Relaxed crystal structures

CsNa2CuO2 (I4/mmm), relaxed in r2SCAN+rVV10:
{"group": "I4/mmm", "cell": {"a": 4.582, "c": 9.879}, "sites": [["Cs", "2a", 0, 0, 0], ["Na", "4d", 0, 0.5, 0.25], ["Cu", "2b", 0, 0, 0.5], ["O", "4e", 0, 0, 0.3184]]}

Na5CuO2S (P4/mmm), relaxed in r2SCAN+rVV10:
{"group": "P4/mmm", "cell": {"a": 4.499, "c": 8.073}, "sites": [["Cu", "1a", 0, 0, 0], ["O", "2g", 0, 0, 0.2206], ["Na", "4i", 0, 0.5, 0.26], ["Na", "1b", 0, 0, 0.5], ["S", "1d", 0.5, 0.5, 0.5]]}

Na3CuSeCl2 (P4/nmm), relaxed in r2SCAN+rVV10:
{"group": "P4/nmm", "origin": 2, "cell": {"a": 3.98, "c": 18.058}, "sites": [["Cu", "2a", 0.75, 0.25, 0], ["Se", "2c", 0.25, 0.25, 0.0864], ["Na", "2c", 0.25, 0.25, 0.2657], ["Cl", "2c", 0.25, 0.25, 0.4222], ["Na", "2c", 0.25, 0.25, 0.5754], ["Cl", "2c", 0.25, 0.25, 0.7279], ["Na", "2c", 0.25, 0.25, 0.8753]]}

Na3CuSeCl2 (P63/mmc), relaxed in r2SCAN+rVV10:
{"group": "P6_3/mmc", "cell": {"a": 4.044, "c": 20.773}, "sites": [["Na", "2a", 0, 0, 0], ["Cl", "4f", "1/3", "2/3", 0.0754], ["Na", "4f", "1/3", "2/3", 0.6514], ["Se", "2b", 0, 0, 0.25], ["Cu", "2c", "1/3", "2/3", 0.25]]}

Na3CuSeCl2 (R-3m), relaxed in r2SCAN+rVV10:
{"group": "R-3m", "cell": {"a": 4.045, "c": 62.241}, "sites": [["Na", "3a", 0, 0, 0], ["Se", "6c", 0, 0, 0.6995], ["Cu", "6c", 0, 0, 0.3658], ["Na", "6c", 0, 0, 0.0656], ["Cl", "6c", 0, 0, 0.4244], ["Na", "6c", 0, 0, 0.7829], ["Cl", "6c", 0, 0, 0.1415], ["Na", "3b", 0, 0, 0.5]]}
